Relaxed structures: I4mm BaSrTi2O6(110) [perovskite (100)] on Pm-3m PbTiO3(100)

1 cell of BaSrTi2O6(110) on 2 of PbTiO3(100), with [1-1-1] along [011]; the film is strained by −0.4% and −0.9% in the plane and +0.6% along its normal. The learned potential PET-MAD placed the film on the substrate, for up to three pairs of terminations. DFT then relaxed up to 6 Å on each side of the interface, with the rest of the substrate held and the rest of the film rigid, and the same atoms of each slab alone.

The interface (5 Ba, 60 O, 10 Pb, 5 Sr and 20 Ti atoms), relaxed in r2SCAN+rVV10:
100
Lattice="3.9296 3.9296 0 -3.9296 3.9296 0 0 0 51.2" pbc="T T F"
O 1.829 1.958 6.887
Pb -3.491 3.977 6.902
Pb 0.438 3.977 6.902
O 1.829 5.888 6.887
O -0.039 1.934 8.809
Ti -1.837 1.986 8.762
O -2.087 3.921 8.771
O 1.842 3.921 8.771
Ti -1.837 5.916 8.762
O -0.039 5.864 8.809
O 1.879 1.951 10.784
Pb -3.72 3.962 10.816
Pb 0.21 3.962 10.816
O 1.879 5.88 10.784
Ti -1.965 1.965 12.745
O 0 1.965 12.745
Ti 1.965 1.965 12.745
O -1.965 3.93 12.745
O 1.965 3.93 12.745
O 0 5.894 12.745
Pb 0 0 14.71
O -1.965 1.965 14.71
O 1.965 1.965 14.71
Pb 0 3.93 14.71
Ti -1.965 1.965 16.674
O 0 1.965 16.674
Ti 1.965 1.965 16.674
O -1.965 3.93 16.674
O 1.965 3.93 16.674
O 0 5.894 16.674
Pb 0 0 18.639
O -1.965 1.965 18.639
O 1.965 1.965 18.639
Pb 0 3.93 18.639
O 0.036 1.881 20.589
Ti 1.892 2.026 20.595
O -1.861 3.9 20.599
O 1.981 3.901 20.595
O 0.036 5.881 20.596
Ti 1.896 5.95 20.597
Pb -0.176 4.058 22.544
O -1.886 1.911 22.57
Pb 3.766 4.058 22.595
O -1.895 5.838 22.569
Ti 1.892 2.025 24.535
O -1.93 3.901 24.536
O 0.037 5.884 24.548
Ti 1.888 5.961 24.535
O 0.039 1.895 24.558
O 2.031 3.898 24.553
O -1.945 1.959 26.509
Ba -0.017 3.937 26.511
Sr 3.89 3.947 26.508
O -1.947 5.887 26.511
O 0.028 1.971 28.484
Ti 1.92 1.956 28.482
O -1.941 3.935 28.494
O 1.988 3.935 28.471
O 0.028 5.897 28.482
Ti 1.919 5.885 28.482
O -1.948 1.961 30.458
Sr -0.033 3.924 30.458
Ba 3.915 3.927 30.458
O -1.947 5.903 30.459
O 0.036 1.971 32.429
Ti 1.91 1.956 32.431
O -1.924 3.935 32.412
O 0.036 5.902 32.435
Ti 1.911 5.885 32.431
O 2.004 3.935 32.451
O -1.951 1.981 34.416
Ba -0.017 3.926 34.416
Sr 3.897 3.916 34.416
O -1.949 5.891 34.416
O 0.036 1.972 36.404
Ti 1.911 1.956 36.4
O -1.926 3.935 36.42
O 2.005 3.935 36.381
O 0.036 5.9 36.398
Ti 1.91 5.885 36.4
O -1.949 1.962 38.385
O 1.979 1.981 38.385
Sr -0.032 3.916 38.385
Ba 3.913 3.926 38.385
Ti 1.904 1.921 40.336
O 0.041 1.991 40.347
O -1.923 3.959 40.336
Ti 1.904 5.849 40.336
O 1.994 3.959 40.371
O 0.041 5.916 40.361
O -1.946 1.987 42.336
O -1.945 5.906 42.337
Ba -0.015 3.914 42.391
Sr 3.893 3.899 42.465
Ti -2.032 5.825 44.203
Ti 1.902 5.834 44.2
O 0.069 1.991 44.316
O -1.931 3.994 44.323
O 2.032 3.997 44.304
O 0.071 5.962 44.307

The strained slab of I4mm BaSrTi2O6(110) [perovskite (100)] alone (5 Ba, 30 O, 5 Sr and 10 Ti atoms), relaxed in r2SCAN+rVV10:
50
Lattice="3.9296 3.9296 0 -3.9296 3.9296 0 0 0 32" pbc="T T F"
O -1.961 1.965 7.104
Ba -0.008 3.926 7.088
O -1.951 5.906 7.105
Sr 3.918 3.925 7.368
O 0.007 1.972 9.041
Ti 1.952 1.962 9.014
O -1.955 3.934 9.043
O 1.965 3.934 9.043
O 0.007 5.893 9.046
Ti 1.95 5.888 9.014
O -1.952 1.966 11.046
O -1.953 5.903 11.046
Sr -0.027 3.925 11.068
Ba 3.919 3.93 11.076
O 0.036 1.973 13.014
Ti 1.91 1.958 13.015
O -1.925 3.937 12.996
O 2.003 3.937 13.036
O 0.036 5.904 13.019
Ti 1.91 5.888 13.016
O -1.951 1.983 15.001
Ba -0.017 3.928 15
Sr 3.897 3.918 15
O -1.949 5.894 15
O 0.036 1.974 16.988
Ti 1.91 1.958 16.985
O -1.926 3.937 17.004
O 2.005 3.937 16.965
O 0.036 5.902 16.983
Ti 1.91 5.888 16.984
O -1.949 1.964 18.969
O 1.979 1.983 18.969
Sr -0.033 3.918 18.969
Ba 3.913 3.928 18.969
Ti 1.904 1.923 20.92
O 0.041 1.993 20.932
O -1.923 3.961 20.92
O 0.041 5.918 20.945
Ti 1.903 5.852 20.92
O 1.994 3.961 20.955
O -1.946 1.989 22.92
O -1.945 5.908 22.921
Ba -0.016 3.916 22.976
Sr 3.893 3.901 23.049
Ti 1.897 1.898 24.788
Ti 1.901 5.836 24.784
O 0.069 1.993 24.9
O -1.931 3.996 24.908
O 2.031 3.999 24.888
O 0.071 5.964 24.891

The interface (5 Ba, 60 O, 10 Pb, 5 Sr and 20 Ti atoms), relaxed in r2SCAN+rVV10:
100
Lattice="3.9296 3.9296 0 -3.9296 3.9296 0 0 0 51.2" pbc="T T F"
O 1.829 1.958 6.815
Pb -3.491 3.977 6.829
Pb 0.438 3.977 6.829
O 1.829 5.888 6.815
O -0.039 1.934 8.736
Ti -1.837 1.986 8.689
O -2.087 3.921 8.698
O 1.842 3.921 8.698
Ti -1.837 5.916 8.689
O -0.039 5.864 8.736
O 1.879 1.951 10.711
Pb -3.72 3.962 10.744
Pb 0.21 3.962 10.744
O 1.879 5.88 10.711
Ti -1.965 1.965 12.672
O 0 1.965 12.672
Ti 1.965 1.965 12.672
O -1.965 3.93 12.672
O 1.965 3.93 12.672
O 0 5.894 12.672
Pb 0 0 14.637
O -1.965 1.965 14.637
O 1.965 1.965 14.637
Pb 0 3.93 14.637
Ti -1.965 1.965 16.602
O 0 1.965 16.602
Ti 1.965 1.965 16.602
O -1.965 3.93 16.602
O 1.965 3.93 16.602
O 0 5.894 16.602
Pb 0 0 18.566
O -1.965 1.965 18.566
O 1.965 1.965 18.566
Pb 0 3.93 18.566
O 0.035 1.924 20.53
Ti -2.032 2.032 20.515
Ti 1.897 2.031 20.517
O -1.912 3.899 20.511
O 2.032 3.898 20.507
O 0.036 5.84 20.529
O -1.898 1.9 22.496
Pb -0.157 4.07 22.523
Pb 3.768 4.066 22.525
O -1.893 5.836 22.5
O -1.962 3.877 24.288
O 1.967 3.874 24.297
Ti -2.003 2.126 24.428
Ti 1.927 2.123 24.437
O -0.008 1.877 24.635
O -0.007 5.807 24.636
O -1.979 5.715 26.436
O 1.95 5.793 26.428
Ti -0.029 1.589 26.625
Ti -0.011 5.519 26.626
O 0.066 3.771 26.771
O -0.097 7.701 26.77
O 0.006 1.772 28.577
Sr 1.938 3.624 28.559
Ba -1.987 3.669 28.555
O -0.02 5.705 28.576
O -1.957 5.696 30.533
O 1.972 5.679 30.538
Ti -0.052 1.685 30.552
O -0.009 3.731 30.555
Ti -0.052 5.612 30.553
O 0.018 7.661 30.576
O 0 1.754 32.525
Sr -2.011 3.689 32.525
Ba 1.935 3.699 32.525
O 0.002 5.664 32.525
Ti -0.068 1.729 34.508
O 0.025 3.708 34.529
O -1.942 5.675 34.513
Ti -0.068 5.658 34.509
O 1.987 5.673 34.507
O 0.027 7.637 34.49
O 0.002 1.735 36.494
Ba -1.995 3.699 36.494
Sr 1.919 3.689 36.494
O 0 5.683 36.494
Ti -0.068 1.729 38.478
O 0.027 3.708 38.459
O -1.942 5.673 38.476
Ti -0.068 5.658 38.477
O 1.987 5.675 38.482
O 0.025 7.637 38.498
O 0.003 1.739 40.442
Sr -2.012 3.697 40.419
Ba 1.938 3.699 40.418
O 0.003 5.671 40.441
O -0.011 3.704 42.446
Ti -0.043 1.733 42.479
O -1.966 5.663 42.452
Ti -0.043 5.658 42.48
O 1.963 5.671 42.454
O -0.005 7.633 42.462
Sr 1.925 3.697 44.12
O 0.006 1.756 44.384
Ba -1.993 3.699 44.403
O 0 5.653 44.385

The strained slab of I4mm BaSrTi2O6(110) [perovskite (100)] alone (5 Ba, 30 O, 5 Sr and 10 Ti atoms), relaxed in r2SCAN+rVV10:
50
Lattice="3.9296 3.9296 0 -3.9296 3.9296 0 0 0 32" pbc="T T F"
O 0.054 3.776 7.118
O -1.909 5.74 7.115
O 2.018 5.701 7.106
O 0.019 7.703 7.101
Ti -0.081 1.674 7.21
Ti -0.075 5.612 7.212
Sr 1.919 3.678 8.933
Ba -1.991 3.695 9.016
O 0.008 1.758 9.074
O 0.005 5.694 9.075
O 0.016 3.737 11.046
Ti -0.068 1.695 11.076
Ti -0.069 5.623 11.075
O -1.944 5.689 11.057
O 1.986 5.706 11.071
O 0.019 7.667 11.078
O 0.001 1.758 13.031
Sr -2.01 3.693 13.03
Ba 1.935 3.703 13.031
O 0.002 5.668 13.031
Ti -0.068 1.733 15.014
O 0.025 3.712 15.035
O -1.942 5.679 15.018
Ti -0.068 5.662 15.015
O 1.987 5.677 15.013
O 0.027 7.641 14.995
O 0.002 1.739 17
Ba -1.995 3.703 17
Sr 1.919 3.693 16.999
O 0.001 5.687 17
Ti -0.068 1.733 18.984
O 0.027 3.712 18.964
O -1.942 5.677 18.982
Ti -0.068 5.662 18.983
O 1.988 5.679 18.987
O 0.025 7.641 19.004
O 0.004 1.743 20.948
Sr -2.012 3.701 20.924
Ba 1.938 3.703 20.924
O 0.004 5.675 20.947
Ti -0.042 1.737 22.985
O -0.011 3.708 22.952
O -1.966 5.667 22.957
Ti -0.043 5.662 22.985
O 1.964 5.675 22.96
O -0.004 7.637 22.968
Sr 1.925 3.701 24.626
O 0.006 1.76 24.89
Ba -1.993 3.703 24.908
O 0.001 5.657 24.891

The interface (5 Ba, 60 O, 10 Pb, 5 Sr and 20 Ti atoms), relaxed in r2SCAN+rVV10:
100
Lattice="3.9296 3.9296 0 -3.9296 3.9296 0 0 0 51.2" pbc="T T F"
O 0.057 2.022 6.873
O -1.902 3.98 6.878
O 2.028 3.98 6.878
O 0.057 5.951 6.873
Ti 1.885 1.895 7.018
Ti 1.885 5.824 7.018
Pb -0.122 3.829 8.709
Pb 3.807 3.829 8.709
O -1.912 2.011 8.842
O -1.912 5.941 8.842
O 0.043 2.012 10.841
O -1.908 3.965 10.842
O 2.021 3.965 10.842
O 0.042 5.941 10.841
Ti 1.895 1.903 10.863
Ti 1.895 5.833 10.863
Pb 0 0 12.783
O -1.965 1.965 12.783
O 1.965 1.965 12.783
Pb 0 3.93 12.783
Ti -1.965 1.965 14.748
O 0 1.965 14.748
Ti 1.965 1.965 14.748
O -1.965 3.93 14.748
O 1.965 3.93 14.748
O 0 5.894 14.748
Pb 0 0 16.713
O -1.965 1.965 16.713
O 1.965 1.965 16.713
Pb 0 3.93 16.713
Ti -1.965 1.965 18.677
O 0 1.965 18.677
Ti 1.965 1.965 18.677
O -1.965 3.93 18.677
O 1.965 3.93 18.677
O 0 5.894 18.677
O -1.917 2.015 20.645
O 2.015 2.018 20.645
Pb -0.113 3.808 20.639
Pb -0.113 7.737 20.636
O 0.036 2.029 22.604
O -1.901 3.966 22.602
O 2.034 3.966 22.611
Ti -2.048 5.807 22.606
Ti 1.886 5.812 22.608
O 0.036 5.968 22.61
O -1.898 2.037 24.576
O 2.03 2.029 24.576
Pb -0.149 3.772 24.601
Pb -0.155 7.694 24.552
Ti 1.896 1.896 26.545
O 1.988 3.962 26.549
Ti 1.891 5.819 26.544
O 0.034 2.033 26.563
O -1.899 3.964 26.566
O 0.033 5.915 26.551
O -1.947 1.975 28.518
O 1.979 1.979 28.52
Sr -0.041 3.896 28.516
Ba 3.911 3.914 28.519
Ti 1.916 1.938 30.492
O 0.027 1.972 30.49
O -1.943 3.941 30.48
O 1.988 3.942 30.507
O 0.027 5.904 30.497
Ti 1.915 5.868 30.493
O -1.952 1.978 32.469
Ba -0.018 3.924 32.468
Sr 3.896 3.914 32.468
O -1.95 5.889 32.469
O 2.004 3.932 34.433
O 0.035 1.97 34.456
Ti 1.91 1.953 34.453
O -1.927 3.932 34.473
O 0.035 5.898 34.451
Ti 1.909 5.883 34.452
O -1.95 1.959 36.438
O 1.978 1.978 36.438
Sr -0.033 3.914 36.437
Ba 3.912 3.924 36.437
O 0.035 1.968 38.42
Ti 1.909 1.953 38.421
O -1.925 3.932 38.402
O 2.003 3.932 38.441
O 0.035 5.899 38.425
Ti 1.91 5.883 38.422
O -1.949 1.964 40.386
Ba -0.014 3.924 40.362
Sr 3.895 3.921 40.362
O -1.948 5.895 40.385
O 0.011 1.958 42.395
Ti 1.934 1.953 42.423
O -1.963 3.929 42.39
O 1.973 3.929 42.406
O 0.011 5.896 42.398
Ti 1.935 5.887 42.423
Sr -0.027 3.921 44.064
O -1.946 1.981 44.328
Ba 3.914 3.924 44.346
O -1.952 5.878 44.329
